Relaxed structures from a DFT study of O2 adsorbed on fluorinated rutile SnO2(110), with 4.7 terminal F and 4.7 bridging F per nm²

They can include metastable forms and reference structures, such as a clean host or a free molecule. Learned potentials proposed many of the starting structures, and made any amorphous part.

A slab (F24O86Sn48, net moment 2 μB), relaxed in r2SCAN+rVV10 with the first 78 atoms held:
158
Lattice="11.7086 0 0 4.0184 10.9974 0 0 0 31" pbc="T T F"
F 2.622 1.834 5.001
F 5.241 3.667 5.001
F 7.865 5.499 5.001
F 10.487 7.33 5.001
F 13.108 9.16 5.001
F 4.019 10.996 5
F 7.162 0.92 5.77
F 9.783 2.751 5.77
F 12.404 4.586 5.769
F 3.317 6.419 5.77
F 5.939 8.251 5.77
F 8.559 10.085 5.769
Sn 11.705 0.003 6.897
Sn 2.618 1.837 6.897
Sn 5.239 3.67 6.898
Sn 7.86 5.502 6.898
Sn 10.481 7.336 6.897
Sn 13.102 9.168 6.897
O 9.626 0.186 7.003
O 4.697 1.655 7.011
O 12.247 2.019 7.004
O 7.318 3.487 7.01
O 3.159 3.853 7.006
O 9.939 5.321 7.011
O 5.781 5.686 7.006
O 12.559 7.154 7.012
O 8.402 7.519 7.005
O 3.473 8.987 7.01
O 11.023 9.352 7.005
O 6.094 10.82 7.011
Sn 5.851 0.004 7.1
Sn 8.472 1.837 7.101
Sn 11.093 3.67 7.098
Sn 13.714 5.503 7.1
Sn 4.627 7.336 7.1
Sn 7.248 9.169 7.099
O 7.161 0.921 8.353
O 9.782 2.755 8.352
O 12.402 4.587 8.352
O 3.316 6.42 8.352
O 5.937 8.254 8.352
O 8.558 10.087 8.352
O 11.704 0.006 8.982
O 2.617 1.838 8.983
O 5.239 3.671 8.984
O 7.86 5.503 8.984
O 10.481 7.336 8.983
O 13.102 9.17 8.983
Sn 1.308 0.92 10.277
Sn 3.929 2.753 10.277
Sn 6.55 4.586 10.278
Sn 9.171 6.419 10.278
Sn 11.792 8.252 10.277
Sn 14.413 10.085 10.277
O 9.217 0.771 10.363
Sn 7.162 0.921 10.416
O 5.106 1.071 10.364
O 11.839 2.604 10.364
Sn 9.783 2.753 10.415
O 7.727 2.903 10.363
O 2.751 4.437 10.364
Sn 12.404 4.586 10.414
O 10.348 4.736 10.364
O 5.373 6.27 10.362
Sn 3.317 6.42 10.415
O 12.969 6.569 10.362
O 7.994 8.103 10.363
Sn 5.938 8.252 10.415
O 3.882 8.402 10.363
O 10.614 9.936 10.362
Sn 8.559 10.085 10.415
O 6.503 10.235 10.362
O 11.706 0.004 11.594
O 2.618 1.837 11.595
O 5.239 3.671 11.595
O 7.86 5.504 11.595
O 10.482 7.336 11.595
O 13.102 9.169 11.594
O 7.162 0.92 12.454
O 9.783 2.753 12.454
O 12.404 4.587 12.453
O 3.317 6.42 12.454
O 5.938 8.252 12.454
O 8.559 10.085 12.454
Sn 11.705 0.004 13.632
Sn 2.618 1.837 13.632
Sn 5.239 3.67 13.632
Sn 7.861 5.504 13.633
Sn 10.481 7.336 13.633
Sn 13.103 9.169 13.631
O 9.65 0.154 13.685
O 4.674 1.688 13.685
O 12.271 1.987 13.685
O 7.295 3.521 13.686
O 3.183 3.82 13.686
O 9.916 5.353 13.684
O 5.805 5.653 13.687
O 12.537 7.187 13.686
O 8.425 7.486 13.684
O 3.45 9.02 13.684
O 11.047 9.318 13.687
O 6.071 10.852 13.685
Sn 5.851 0.004 13.772
Sn 8.472 1.838 13.771
Sn 11.094 3.67 13.77
Sn 13.714 5.503 13.771
Sn 4.627 7.336 13.772
Sn 7.248 9.169 13.771
O 7.161 0.922 15.066
O 9.783 2.755 15.065
O 12.403 4.588 15.066
O 3.315 6.421 15.066
O 5.938 8.253 15.066
O 8.559 10.085 15.066
O 11.706 0.004 15.695
O 2.618 1.837 15.695
O 5.239 3.669 15.694
O 7.864 5.504 15.697
O 10.479 7.333 15.697
O 13.105 9.169 15.694
Sn 1.308 0.92 16.947
Sn 3.928 2.754 16.948
Sn 6.549 4.587 16.944
Sn 11.792 8.254 16.942
Sn 14.413 10.086 16.948
O 9.241 0.738 17.041
O 5.082 1.103 17.043
O 11.861 2.571 17.04
O 7.705 2.937 17.043
O 2.775 4.404 17.041
O 5.394 6.238 17.04
Sn 9.171 6.419 16.957
O 12.945 6.601 17.046
O 8.017 8.069 17.046
O 3.859 8.435 17.044
O 10.639 9.905 17.039
O 6.48 10.267 17.044
Sn 9.783 2.753 17.148
O 10.326 4.769 17.051
Sn 7.161 0.922 17.151
Sn 12.406 4.585 17.151
Sn 3.316 6.42 17.151
Sn 5.938 8.252 17.152
Sn 8.56 10.085 17.152
F 11.705 0.006 18.277
F 2.617 1.838 18.277
F 5.24 3.671 18.276
F 7.851 5.502 18.279
F 10.483 7.35 18.275
F 13.101 9.169 18.275
F 7.163 0.924 19.049
F 9.785 2.747 19.047
F 12.417 4.567 19.05
F 3.315 6.418 19.049
F 5.936 8.251 19.049
F 8.561 10.085 19.049
O 9.94 5.558 20.404
O 9.986 4.708 21.252

A slab (F24O86Sn48, net moment 2 μB), relaxed in r2SCAN+rVV10 with the first 78 atoms held:
158
Lattice="11.7086 0 0 4.0184 10.9974 0 0 0 31" pbc="T T F"
F 2.622 1.834 5.001
F 5.241 3.667 5.001
F 7.865 5.499 5.001
F 10.487 7.33 5.001
F 13.108 9.16 5.001
F 4.019 10.996 5
F 7.162 0.92 5.77
F 9.783 2.751 5.77
F 12.404 4.586 5.769
F 3.317 6.419 5.77
F 5.939 8.251 5.77
F 8.559 10.085 5.769
Sn 11.705 0.003 6.897
Sn 2.618 1.837 6.897
Sn 5.239 3.67 6.898
Sn 7.86 5.502 6.898
Sn 10.481 7.336 6.897
Sn 13.102 9.168 6.897
O 9.626 0.186 7.003
O 4.697 1.655 7.011
O 12.247 2.019 7.004
O 7.318 3.487 7.01
O 3.159 3.853 7.006
O 9.939 5.321 7.011
O 5.781 5.686 7.006
O 12.559 7.154 7.012
O 8.402 7.519 7.005
O 3.473 8.987 7.01
O 11.023 9.352 7.005
O 6.094 10.82 7.011
Sn 5.851 0.004 7.1
Sn 8.472 1.837 7.101
Sn 11.093 3.67 7.098
Sn 13.714 5.503 7.1
Sn 4.627 7.336 7.1
Sn 7.248 9.169 7.099
O 7.161 0.921 8.353
O 9.782 2.755 8.352
O 12.402 4.587 8.352
O 3.316 6.42 8.352
O 5.937 8.254 8.352
O 8.558 10.087 8.352
O 11.704 0.006 8.982
O 2.617 1.838 8.983
O 5.239 3.671 8.984
O 7.86 5.503 8.984
O 10.481 7.336 8.983
O 13.102 9.17 8.983
Sn 1.308 0.92 10.277
Sn 3.929 2.753 10.277
Sn 6.55 4.586 10.278
Sn 9.171 6.419 10.278
Sn 11.792 8.252 10.277
Sn 14.413 10.085 10.277
O 9.217 0.771 10.363
Sn 7.162 0.921 10.416
O 5.106 1.071 10.364
O 11.839 2.604 10.364
Sn 9.783 2.753 10.415
O 7.727 2.903 10.363
O 2.751 4.437 10.364
Sn 12.404 4.586 10.414
O 10.348 4.736 10.364
O 5.373 6.27 10.362
Sn 3.317 6.42 10.415
O 12.969 6.569 10.362
O 7.994 8.103 10.363
Sn 5.938 8.252 10.415
O 3.882 8.402 10.363
O 10.614 9.936 10.362
Sn 8.559 10.085 10.415
O 6.503 10.235 10.362
O 11.706 0.004 11.594
O 2.618 1.837 11.595
O 5.239 3.671 11.595
O 7.86 5.504 11.595
O 10.482 7.336 11.595
O 13.102 9.169 11.594
O 7.162 0.922 12.454
O 9.782 2.754 12.454
O 12.403 4.588 12.453
O 3.316 6.421 12.454
O 5.937 8.254 12.454
O 8.558 10.086 12.454
Sn 11.705 0.005 13.631
Sn 2.618 1.838 13.633
Sn 5.238 3.671 13.633
Sn 7.86 5.504 13.632
Sn 10.481 7.337 13.632
Sn 13.102 9.17 13.632
O 9.649 0.154 13.684
O 4.674 1.688 13.685
O 12.271 1.987 13.685
O 7.294 3.522 13.688
O 3.183 3.821 13.683
O 9.916 5.354 13.686
O 5.804 5.653 13.685
O 12.537 7.187 13.686
O 8.425 7.486 13.684
O 3.45 9.02 13.686
O 11.046 9.319 13.684
O 6.071 10.853 13.688
Sn 5.851 0.005 13.771
Sn 8.472 1.838 13.772
Sn 11.093 3.671 13.771
Sn 13.714 5.504 13.77
Sn 4.627 7.337 13.771
Sn 7.248 9.169 13.771
O 7.162 0.92 15.066
O 9.784 2.753 15.066
O 12.405 4.586 15.066
O 3.317 6.418 15.066
O 5.938 8.251 15.066
O 8.559 10.085 15.066
O 11.702 0.008 15.694
O 2.617 1.844 15.697
O 5.233 3.673 15.697
O 7.858 5.508 15.694
O 10.479 7.339 15.695
O 13.101 9.172 15.695
Sn 1.306 0.921 16.944
Sn 6.55 4.588 16.944
Sn 9.17 6.421 16.947
Sn 11.791 8.255 16.946
Sn 14.412 10.087 16.947
O 9.24 0.74 17.045
O 5.081 1.105 17.043
O 11.862 2.574 17.047
Sn 3.927 2.756 16.957
O 7.705 2.937 17.038
O 10.323 4.77 17.038
O 5.393 6.238 17.047
O 12.945 6.604 17.038
O 8.016 8.071 17.045
O 3.858 8.437 17.038
O 10.637 9.905 17.045
O 6.479 10.268 17.038
O 2.773 4.406 17.055
Sn 7.161 0.923 17.152
Sn 9.782 2.755 17.151
Sn 12.402 4.589 17.15
Sn 3.315 6.423 17.15
Sn 5.937 8.254 17.151
Sn 8.557 10.087 17.151
F 11.706 0.004 18.276
F 2.615 1.826 18.277
F 5.251 3.669 18.278
F 7.861 5.502 18.276
F 10.483 7.336 18.277
F 13.103 9.168 18.277
F 7.162 0.925 19.049
F 9.781 2.76 19.049
F 12.388 4.603 19.049
F 3.307 6.441 19.049
F 5.933 8.257 19.049
F 8.555 10.086 19.049
O 3.249 3.724 20.45
O 2.731 4.467 21.239

A slab (F24O86Sn48, net moment 2 μB), relaxed in r2SCAN+rVV10 with the first 78 atoms held:
158
Lattice="11.7086 0 0 4.0184 10.9974 0 0 0 31" pbc="T T F"
F 2.622 1.834 5.001
F 5.241 3.667 5.001
F 7.865 5.499 5.001
F 10.487 7.33 5.001
F 13.108 9.16 5.001
F 4.019 10.996 5
F 7.162 0.92 5.77
F 9.783 2.751 5.77
F 12.404 4.586 5.769
F 3.317 6.419 5.77
F 5.939 8.251 5.77
F 8.559 10.085 5.769
Sn 11.705 0.003 6.897
Sn 2.618 1.837 6.897
Sn 5.239 3.67 6.898
Sn 7.86 5.502 6.898
Sn 10.481 7.336 6.897
Sn 13.102 9.168 6.897
O 9.626 0.186 7.003
O 4.697 1.655 7.011
O 12.247 2.019 7.004
O 7.318 3.487 7.01
O 3.159 3.853 7.006
O 9.939 5.321 7.011
O 5.781 5.686 7.006
O 12.559 7.154 7.012
O 8.402 7.519 7.005
O 3.473 8.987 7.01
O 11.023 9.352 7.005
O 6.094 10.82 7.011
Sn 5.851 0.004 7.1
Sn 8.472 1.837 7.101
Sn 11.093 3.67 7.098
Sn 13.714 5.503 7.1
Sn 4.627 7.336 7.1
Sn 7.248 9.169 7.099
O 7.161 0.921 8.353
O 9.782 2.755 8.352
O 12.402 4.587 8.352
O 3.316 6.42 8.352
O 5.937 8.254 8.352
O 8.558 10.087 8.352
O 11.704 0.006 8.982
O 2.617 1.838 8.983
O 5.239 3.671 8.984
O 7.86 5.503 8.984
O 10.481 7.336 8.983
O 13.102 9.17 8.983
Sn 1.308 0.92 10.277
Sn 3.929 2.753 10.277
Sn 6.55 4.586 10.278
Sn 9.171 6.419 10.278
Sn 11.792 8.252 10.277
Sn 14.413 10.085 10.277
O 9.217 0.771 10.363
Sn 7.162 0.921 10.416
O 5.106 1.071 10.364
O 11.839 2.604 10.364
Sn 9.783 2.753 10.415
O 7.727 2.903 10.363
O 2.751 4.437 10.364
Sn 12.404 4.586 10.414
O 10.348 4.736 10.364
O 5.373 6.27 10.362
Sn 3.317 6.42 10.415
O 12.969 6.569 10.362
O 7.994 8.103 10.363
Sn 5.938 8.252 10.415
O 3.882 8.402 10.363
O 10.614 9.936 10.362
Sn 8.559 10.085 10.415
O 6.503 10.235 10.362
O 11.706 0.004 11.594
O 2.618 1.837 11.595
O 5.239 3.671 11.595
O 7.86 5.504 11.595
O 10.482 7.336 11.595
O 13.102 9.169 11.594
O 7.162 0.921 12.454
O 9.783 2.754 12.454
O 12.403 4.587 12.453
O 3.316 6.42 12.454
O 5.938 8.253 12.454
O 8.559 10.086 12.454
Sn 11.705 0.005 13.632
Sn 2.618 1.838 13.632
Sn 5.239 3.671 13.633
Sn 7.86 5.503 13.633
Sn 10.482 7.336 13.632
Sn 13.102 9.169 13.632
O 9.649 0.154 13.685
O 4.674 1.688 13.687
O 12.27 1.987 13.685
O 7.295 3.521 13.684
O 3.183 3.82 13.685
O 9.916 5.354 13.687
O 5.804 5.653 13.684
O 12.537 7.187 13.685
O 8.425 7.485 13.685
O 3.45 9.02 13.685
O 11.047 9.319 13.685
O 6.071 10.852 13.686
Sn 5.851 0.005 13.772
Sn 8.472 1.838 13.771
Sn 11.093 3.67 13.771
Sn 13.714 5.503 13.771
Sn 4.627 7.336 13.77
Sn 7.248 9.169 13.771
O 7.162 0.921 15.066
O 9.783 2.754 15.066
O 12.405 4.586 15.065
O 3.317 6.419 15.065
O 5.938 8.251 15.066
O 8.559 10.084 15.066
O 11.705 0.005 15.695
O 2.616 1.838 15.694
O 5.24 3.674 15.697
O 7.856 5.504 15.697
O 10.481 7.338 15.694
O 13.102 9.17 15.695
Sn 1.307 0.921 16.947
Sn 3.928 2.753 16.944
Sn 9.171 6.42 16.944
Sn 11.792 8.253 16.947
Sn 14.413 10.086 16.947
O 9.24 0.739 17.044
O 5.082 1.102 17.039
O 11.862 2.572 17.044
O 7.703 2.937 17.044
O 2.775 4.405 17.044
Sn 6.549 4.588 16.956
O 10.326 4.769 17.039
O 12.946 6.603 17.041
O 8.015 8.07 17.044
O 3.858 8.435 17.042
O 10.638 9.903 17.044
O 6.48 10.269 17.041
O 5.395 6.239 17.052
Sn 3.315 6.42 17.15
Sn 7.161 0.922 17.152
Sn 9.782 2.755 17.151
Sn 12.404 4.587 17.151
Sn 5.937 8.254 17.15
Sn 8.559 10.085 17.151
F 11.705 0.004 18.277
F 2.618 1.838 18.276
F 5.236 3.661 18.277
F 7.87 5.502 18.277
F 10.481 7.336 18.276
F 13.103 9.169 18.277
F 7.159 0.922 19.049
F 9.783 2.757 19.049
F 12.405 4.589 19.048
F 3.307 6.427 19.049
F 5.934 8.266 19.049
F 8.557 10.086 19.049
O 5.882 5.554 20.431
O 5.358 6.285 21.227
